Relaxed point defects in CaTiO3 (I4/mcm)

Each is one defect in a periodic cell, named by the atoms that it adds and removes. Nearby atoms may have rearranged, and its site needn't be the most stable one. Unless it was free, the lattice is the bulk crystal's, which may come from another functional.

O in place of one Ca atom (Ca15O49Ti16, charge +2), loosely relaxed in r2SCAN:
80
Lattice="-10.7233 0 0 0 -10.7233 0 -5.3616 -5.3616 7.7777" pbc="T T T"
Ti -0.012 -10.676 0.006
Ti -5.338 -10.718 0.072
Ti -2.621 -8.059 0.117
Ti -10.693 -5.421 0.099
Ti -5.392 -5.383 0.064
Ti -8.051 -2.701 0.054
Ti -2.673 -2.669 0.069
O -4.236 -6.882 0.238
O -1.556 -6.484 0.223
O -9.596 -1.522 0.235
O -6.6 -9.196 0.331
O -6.979 -6.516 0.306
O -1.156 -3.811 0.274
O -6.855 -1.202 0.313
O -1.583 -1.095 0.251
Ca -8.171 -10.651 1.779
Ca -2.828 -5.237 1.79
Ca -5.446 -2.612 1.767
O -4.956 -10.697 1.921
O -10.683 -10.38 1.944
O -2.815 -8.427 1.944
O -10.342 -8.085 1.915
O -10.314 -5.26 1.945
O -8.102 -3.047 1.931
Ca -5.3 -8.158 1.987
O -8.891 -8.051 2.034
O -5.353 -4.969 1.954
Ca -10.615 -2.744 2.01
O -3.085 -2.692 1.959
Ca -2.566 -10.796 2.137
Ca -7.935 -5.4 2.147
O -10.961 -7.622 2.902
O -11.894 -12.233 3.549
O -6.955 -9.553 3.489
O -6.568 -6.89 3.466
O -6.427 -12.333 3.63
O -9.158 -11.814 3.608
O -3.712 -6.447 3.604
O -12.312 -4.342 3.588
Ti -8.006 -13.342 3.942
Ti -10.698 -10.716 3.937
Ti -5.449 -10.736 3.932
Ti -2.861 -8.139 3.921
Ti -5.371 -5.369 3.927
Ti -10.609 -5.198 3.946
Ti -2.704 -2.679 3.852
O -12.282 -9.546 4.102
O -4.356 -9.078 4.148
Ti -8.02 -8.019 4.071
O -6.949 -4.25 4.139
O -9.692 -3.679 4.131
O -3.794 -11.823 4.153
O -9.112 -6.408 4.2
O -4.206 -3.84 4.254
O -9.514 -9.234 4.365
O -13.305 -7.655 5.741
O -11.138 -5.47 5.736
Ca -13.488 -5.307 5.652
O -12.949 -13.41 5.809
Ca -5.508 -13.283 5.762
O -8.033 -13.013 5.786
O -10.809 -11.095 5.839
Ca -8.136 -10.679 5.843
O -5.798 -10.704 5.762
O -5.398 -5.786 5.806
Ca -10.83 -7.971 5.859
O -7.624 -8.002 5.857
Ca -13.304 -10.799 5.952
Ca -7.925 -5.415 6.015
Ca -10.584 -13.413 6.055
Ca -5.305 -8.138 6.114
O -14.893 -12.193 7.339
O -9.299 -14.852 7.401
O -6.587 -14.6 7.401
O -14.623 -9.513 7.397
O -14.539 -14.961 7.493
O -11.904 -9.204 7.527
O -9.58 -6.881 7.503
Ti -13.422 -13.415 7.583
O -9.198 -9.573 7.58

O in place of one Ca atom (Ca15O49Ti16, charge -4), loosely relaxed in r2SCAN:
80
Lattice="-10.7233 0 0 0 -10.7233 0 -5.3616 -5.3616 7.7777" pbc="T T T"
Ti -0.186 -10.423 0.045
Ti -2.399 -8.197 0.049
Ti -8.105 -8.015 0.005
Ti -10.735 -5.395 0.027
Ti -5.349 -5.396 0.009
O -9.596 -6.894 0.184
O -1.627 -6.42 0.2
O -6.954 -1.026 0.206
O -6.471 -3.77 0.337
O -1.551 -1.1 0.348
O -6.921 -6.506 0.404
O -4.259 -1.565 0.38
O -1.232 -9.246 1.16
Ca -5.439 -7.943 1.715
Ca -10.77 -2.514 1.709
Ca -2.863 -10.667 1.912
O -7.958 -8.482 1.939
Ca -8.099 -5.129 1.861
O -10.281 -10.852 1.96
O -5.349 -10.305 1.991
O -3.136 -7.991 2.027
O -4.986 -5.32 1.983
O -10.719 -4.938 1.98
O -2.651 -3.063 1.992
O -8.409 -2.677 1.984
Ca -7.974 -10.844 2.077
Ca -2.638 -5.488 2.09
Ca -5.228 -2.869 2.096
O -6.462 -12.264 3.612
O -6.413 -7.027 3.633
O -11.836 -6.89 3.648
O -9.029 -6.38 3.638
O -11.748 -12.356 3.697
O -3.809 -11.874 3.724
O -6.906 -4.232 3.743
Ti -10.693 -10.621 3.752
O -12.382 -9.725 3.769
Ti -13.336 -8.045 3.814
Ti -8.102 -8.028 3.759
Ti -10.702 -5.404 3.84
Ti -5.379 -10.633 3.867
Ti -13.305 -2.709 3.869
Ti -8.078 -13.353 3.958
Ti -5.34 -5.44 3.957
O -9.121 -11.714 4.065
O -3.692 -6.468 4.12
O -4.207 -3.826 4.12
O -6.964 -9.621 4.181
O -9.641 -9.091 4.18
O -12.265 -4.293 4.231
O -9.562 -3.838 4.239
O -4.19 -9.207 4.276
Ca -5.122 -13.227 5.692
Ca -13.443 -10.608 5.708
Ca -8.043 -5.26 5.675
Ca -10.706 -13.211 5.766
O -8.009 -13.097 5.807
Ca -5.481 -7.991 5.77
O -5.611 -5.718 5.768
O -13.363 -12.997 5.863
O -5.417 -10.985 5.88
O -11.072 -10.747 5.889
O -13.003 -8.031 5.884
O -8.038 -7.631 5.872
O -10.638 -5.785 5.873
Ca -13.386 -5.489 5.948
Ca -8.003 -10.798 5.953
Ca -10.674 -8.156 6.041
O -6.51 -14.545 6.724
O -14.581 -14.911 7.444
O -11.791 -14.49 7.474
O -9.207 -9.518 7.484
O -9.076 -15.006 7.63
O -9.649 -12.274 7.648
O -14.483 -9.642 7.617
O -6.474 -9.11 7.574
O -14.958 -6.942 7.56
Ti -8.041 -7.988 7.732
Ti -10.714 -5.339 7.714
Ti -13.448 -8 7.764

O in place of one Ca atom (Ca15O49Ti16, charge -3, atomic moments summing to 0.9 μB), loosely relaxed in r2SCAN:
80
Lattice="-10.7233 0 0 0 -10.7233 0 -5.3616 -5.3616 7.7777" pbc="T T T"
Ti -8.109 -8.011 0.002
Ti -10.73 -5.394 0.019
Ti -0.071 -10.57 0.059
Ti -2.517 -8.104 0.066
O -9.603 -6.899 0.209
O -1.642 -6.389 0.206
O -6.967 -1.036 0.205
O -6.467 -3.769 0.319
O -6.911 -6.507 0.388
O -4.249 -1.553 0.367
O -1.541 -1.108 0.365
O -1.165 -9.15 1.104
Ca -5.453 -7.942 1.715
Ca -10.781 -2.548 1.744
Ca -2.866 -10.651 1.881
O -7.953 -8.472 1.941
Ca -8.11 -5.155 1.863
O -10.267 -10.876 1.955
O -5.36 -10.303 1.983
O -3.133 -7.977 2.001
O -4.986 -5.327 1.969
O -10.704 -4.942 1.987
O -2.655 -3.066 1.988
O -8.406 -2.693 1.98
Ca -7.948 -10.84 2.099
Ca -2.619 -5.458 2.114
Ca -5.222 -2.849 2.083
O -6.474 -12.257 3.584
O -6.412 -7.017 3.642
O -11.763 -12.345 3.704
O -3.805 -11.859 3.687
O -12.364 -9.704 3.698
O -11.846 -6.878 3.663
O -9.037 -6.385 3.657
Ti -10.694 -10.632 3.773
Ti -13.337 -8.031 3.829
Ti -8.098 -8.03 3.76
Ti -10.697 -5.394 3.848
O -6.909 -4.239 3.753
Ti -5.374 -10.646 3.865
Ti -5.342 -5.429 3.936
Ti -13.332 -2.694 3.868
Ti -8.068 -13.363 3.953
O -9.134 -11.748 4.095
O -3.704 -6.468 4.113
O -4.225 -3.81 4.111
O -6.95 -9.615 4.186
O -9.626 -9.111 4.181
O -12.263 -4.273 4.224
O -4.183 -9.208 4.264
O -9.552 -3.832 4.271
Ca -5.19 -13.29 5.746
Ca -10.771 -13.222 5.747
Ca -13.461 -10.608 5.683
Ca -5.489 -7.981 5.748
Ca -8.058 -5.272 5.708
O -7.863 -13.123 5.809
O -5.602 -5.665 5.777
O -13.391 -12.992 5.86
O -5.399 -11.018 5.874
Ca -7.994 -10.795 5.94
O -11.091 -10.734 5.871
O -13.011 -8.04 5.873
O -8.032 -7.632 5.876
O -10.65 -5.777 5.876
Ca -13.354 -5.484 5.932
Ca -10.665 -8.14 6.024
O -6.537 -14.615 6.942
O -14.572 -14.922 7.43
O -11.808 -14.493 7.471
O -9.211 -9.521 7.474
O -9.099 -14.984 7.633
O -9.632 -12.285 7.597
O -14.479 -9.642 7.612
O -6.464 -9.108 7.564
O -14.976 -6.932 7.557
Ti -8.037 -8.002 7.733
Ti -10.729 -5.338 7.722
Ti -10.719 -10.745 7.774
Ti -13.438 -8.015 7.77

O in place of one Ti atom (Ca16O49Ti15, charge -3, atomic moments summing to 0.9 μB), loosely relaxed in r2SCAN:
80
Lattice="-10.7233 0 0 0 -10.7233 0 -5.3616 -5.3616 7.7777" pbc="T T T"
Ti -8.068 -8.107 0.01
Ti -2.767 -7.965 0.01
Ti -2.702 -2.682 0.036
O -1.632 -1.262 0.119
O -6.942 -6.42 0.221
O -1.127 -9.225 0.259
O -6.348 -9.108 0.275
O -4.261 -6.995 0.344
O -1.499 -6.582 0.443
O -1.113 -3.866 0.368
O -9.53 -1.689 0.428
O -6.841 -1.15 0.457
Ca -8.473 -10.646 1.701
Ca -2.812 -5.196 1.822
Ca -5.461 -2.596 1.784
Ca -2.387 -10.771 1.856
O -8.462 -8.086 1.937
Ca -10.769 -7.905 1.858
O -5.329 -4.936 1.887
O -3.115 -2.695 1.937
O -4.854 -10.708 1.981
O -2.741 -8.483 2.032
O -10.301 -5.386 1.998
O -7.973 -3.133 2.006
Ca -5.26 -8.151 2.083
Ca -7.947 -5.477 2.07
Ca -10.626 -2.792 2.073
O -10.731 -10.203 2.196
O -6.595 -6.871 3.425
O -11.932 -12.209 3.483
O -6.958 -9.669 3.503
O -3.765 -6.486 3.479
O -9.159 -11.876 3.637
O -12.279 -4.23 3.583
O -6.417 -12.337 3.712
O -11.825 -6.958 3.725
Ti -5.335 -10.68 3.809
Ti -8.017 -2.706 3.845
Ti -13.398 -13.367 3.902
Ti -10.762 -10.684 3.916
Ti -8.022 -8.09 3.903
Ti -2.735 -8.054 3.883
Ti -10.714 -5.362 3.868
Ti -5.376 -5.386 3.889
O -9.653 -3.762 4.144
O -4.378 -9.061 4.207
O -9.177 -6.516 4.199
O -6.946 -4.288 4.186
O -4.186 -3.831 4.183
O -3.816 -11.83 4.254
O -12.315 -9.583 4.334
O -9.54 -9.218 4.341
Ca -5.348 -13.163 5.63
Ca -8.143 -10.651 5.619
O -5.234 -5.932 5.57
Ca -13.595 -5.274 5.637
Ca -10.883 -7.911 5.703
O -12.966 -13.357 5.791
O -7.588 -8.112 5.773
O -7.987 -13.003 5.922
O -10.722 -11.198 5.877
O -5.799 -10.75 5.885
O -13.418 -7.595 5.886
Ca -7.851 -5.624 5.94
O -11.16 -5.362 5.872
Ca -10.643 -13.507 6.017
Ca -13.271 -10.871 6.006
Ca -5.294 -8.021 6.258
O -6.256 -14.914 6.756
O -9.118 -14.987 7.429
O -14.297 -14.971 7.491
O -14.972 -12.299 7.499
O -9.068 -9.757 7.529
O -14.544 -9.603 7.477
O -11.79 -9.138 7.465
O -9.652 -6.986 7.466
Ti -5.37 -10.727 7.733
Ti -10.731 -5.348 7.745
Ti -10.751 -10.666 7.767
Ti -13.433 -7.972 7.774

Ti in place of one Ca atom (Ca15O48Ti17, charge +1, atomic moments summing to 0.9 μB), loosely relaxed in r2SCAN:
80
Lattice="-10.7233 0 0 0 -10.7233 0 -5.3616 -5.3616 7.7777" pbc="T T T"
Ti -5.394 -10.727 0.038
Ti -2.687 -2.721 0.027
Ti -10.692 -0.025 0.034
Ti -8.087 -8.077 0.086
Ti -2.752 -8.025 0.07
Ti -10.739 -5.411 0.089
Ti -5.369 -5.362 0.059
Ti -8.061 -2.699 0.068
O -1.646 -6.412 0.178
O -6.983 -1.079 0.194
O -6.901 -6.512 0.259
O -6.482 -3.789 0.28
O -4.258 -1.567 0.26
O -1.531 -1.137 0.272
O -9.645 -6.967 0.352
O -1.051 -9.071 0.549
Ca -2.879 -10.68 1.804
Ca -5.493 -7.969 1.798
Ca -8.179 -5.26 1.817
Ca -10.831 -2.611 1.778
O -10.306 -10.723 1.92
O -5.365 -10.345 1.924
O -7.909 -8.434 1.927
O -3.145 -8.002 1.916
O -4.983 -5.384 1.924
O -10.709 -4.936 1.931
O -2.69 -3.06 1.922
O -8.457 -2.678 1.923
Ca -7.945 -10.814 2.148
Ca -2.592 -5.452 2.135
Ca -5.242 -2.796 2.053
Ti -11.038 -8.542 2.3
O -11.773 -7.016 3.343
O -12.294 -9.613 3.436
O -6.535 -12.256 3.529
O -3.803 -11.85 3.61
O -9.08 -6.406 3.635
O -6.942 -4.261 3.571
O -11.783 -12.355 3.685
O -6.406 -6.989 3.718
Ti -13.424 -13.415 3.934
Ti -10.714 -10.799 3.939
Ti -5.389 -10.754 3.945
O -9.776 -9.012 3.864
Ti -8.061 -8.005 3.876
Ti -2.736 -8.037 3.947
Ti -10.696 -5.373 3.903
Ti -5.39 -5.351 3.94
Ti -8.016 -13.432 3.964
O -12.316 -4.318 4.123
O -4.308 -3.759 4.072
O -9.133 -11.806 4.195
O -6.965 -9.637 4.167
O -4.196 -9.213 4.229
O -3.755 -6.453 4.166
O -9.584 -3.829 4.231
Ca -13.506 -10.673 5.723
Ca -8.149 -5.326 5.703
O -7.614 -13.452 5.831
Ca -10.879 -13.314 5.759
O -13.422 -13.038 5.805
O -5.361 -11.132 5.825
O -11.121 -10.655 5.772
O -12.982 -8.051 5.771
Ca -5.517 -7.968 5.753
O -8.097 -7.716 5.788
O -10.751 -5.783 5.784
O -5.776 -5.302 5.833
Ca -5.256 -13.493 6.041
Ca -7.894 -10.85 5.989
Ca -10.624 -8.148 6.013
Ca -13.269 -5.478 5.968
O -14.575 -14.923 7.394
O -9.62 -12.29 7.44
O -9.223 -9.567 7.424
O -11.849 -14.537 7.47
O -6.487 -9.163 7.5
O -14.982 -6.921 7.461
O -9.1 -15.015 7.557
O -14.49 -9.647 7.551
